Relaxed structures: Si0.75Ge0.25/Si0.71875Ge0.15625Sn0.125 on Si(001)

Each layer is strained to the substrate's lattice, and an alloy is one quasirandom cell.

A superlattice of the two layers (Ge19Si70Sn7), relaxed in r2SCAN:
96
Lattice="7.682 0 0 0 7.682 0 0 0 33.7349" pbc="T T T"
Si 3.878 0.021 0.742
Si 7.645 0.052 0.749
Si 0.03 3.783 0.666
Si 3.811 3.811 0.681
Ge 5.762 3.787 2.041
Si 1.929 0.024 2.062
Si 5.753 0.045 2.122
Si 1.92 3.808 2.066
Si 1.951 1.914 3.443
Si 1.921 5.761 3.409
Si 5.729 1.914 3.488
Ge 5.762 5.764 3.464
Ge 0.007 1.914 4.811
Si 3.831 1.94 4.839
Si 3.803 5.739 4.824
Si 0.038 5.765 4.812
Si 3.812 3.842 6.198
Ge 0.03 3.865 6.221
Ge 0.003 7.656 6.248
Ge 3.837 7.678 6.223
Si 1.926 0.02 7.626
Si 1.95 3.821 7.602
Ge 5.729 3.848 7.618
Si 5.755 7.675 7.643
Si 1.926 1.926 8.975
Si 5.756 1.902 9.007
Ge 1.928 5.756 8.983
Si 5.753 5.78 9.015
Si 0.015 1.927 10.344
Si 3.826 1.919 10.355
Si 3.853 5.766 10.374
Si 7.669 5.757 10.364
Si 0.02 0.002 11.7
Si 3.82 -0.001 11.713
Si 0.021 3.842 11.715
Si 3.818 3.845 11.707
Si 5.763 0.021 13.009
Ge 5.755 3.829 13.089
Si 1.925 3.857 13.094
Si 1.917 7.668 13.096
Si 1.94 1.921 14.419
Si 5.739 1.861 14.412
Si 1.918 5.763 14.496
Ge 5.759 5.836 14.468
Si 3.849 1.868 15.772
Ge 7.67 1.892 15.784
Si 0.002 5.79 15.871
Si 3.834 5.811 15.868
Ge 3.959 3.802 17.138
Si 7.568 3.834 17.138
Si 0.027 0.013 17.247
Si 3.812 0.041 17.244
Si 1.913 0.101 18.622
Ge 5.767 0.098 18.619
Si 5.797 3.729 18.621
Sn 1.893 3.774 18.621
Si 5.804 1.936 20.117
Si 1.882 1.82 20.16
Sn 5.776 5.73 20.165
Sn 1.917 5.884 20.271
Ge 3.832 1.904 21.499
Si 0.015 1.899 21.556
Si 3.874 5.768 21.797
Si 7.658 5.768 21.838
Si 0.009 0.065 23.048
Si 0.026 3.767 23.035
Ge 3.838 0.05 23.077
Ge 3.814 3.785 23.06
Si 5.799 0.15 24.37
Si 5.792 3.7 24.378
Si 1.887 0.021 24.478
Si 1.888 3.817 24.486
Si 5.774 1.905 25.838
Sn 5.775 5.786 25.818
Si 1.907 1.918 25.851
Si 1.9 5.762 25.861
Si 3.847 1.885 27.167
Si 7.674 1.906 27.204
Si 3.738 5.804 27.312
Si 0.097 5.78 27.352
Si 3.798 0.06 28.643
Ge 3.919 3.793 28.572
Si 7.603 3.794 28.572
Si 0.04 0.056 28.652
Si 1.918 0.146 30.042
Ge 5.761 0.097 30.008
Si 5.791 3.729 30.015
Sn 1.892 3.726 30.107
Si 5.792 1.932 31.511
Sn 5.772 5.73 31.557
Si 1.896 1.79 31.662
Sn 1.918 5.908 31.657
Ge 3.873 1.891 32.973
Si 7.656 1.882 32.982
Si 3.872 5.778 33.198
Si 7.658 5.787 33.22
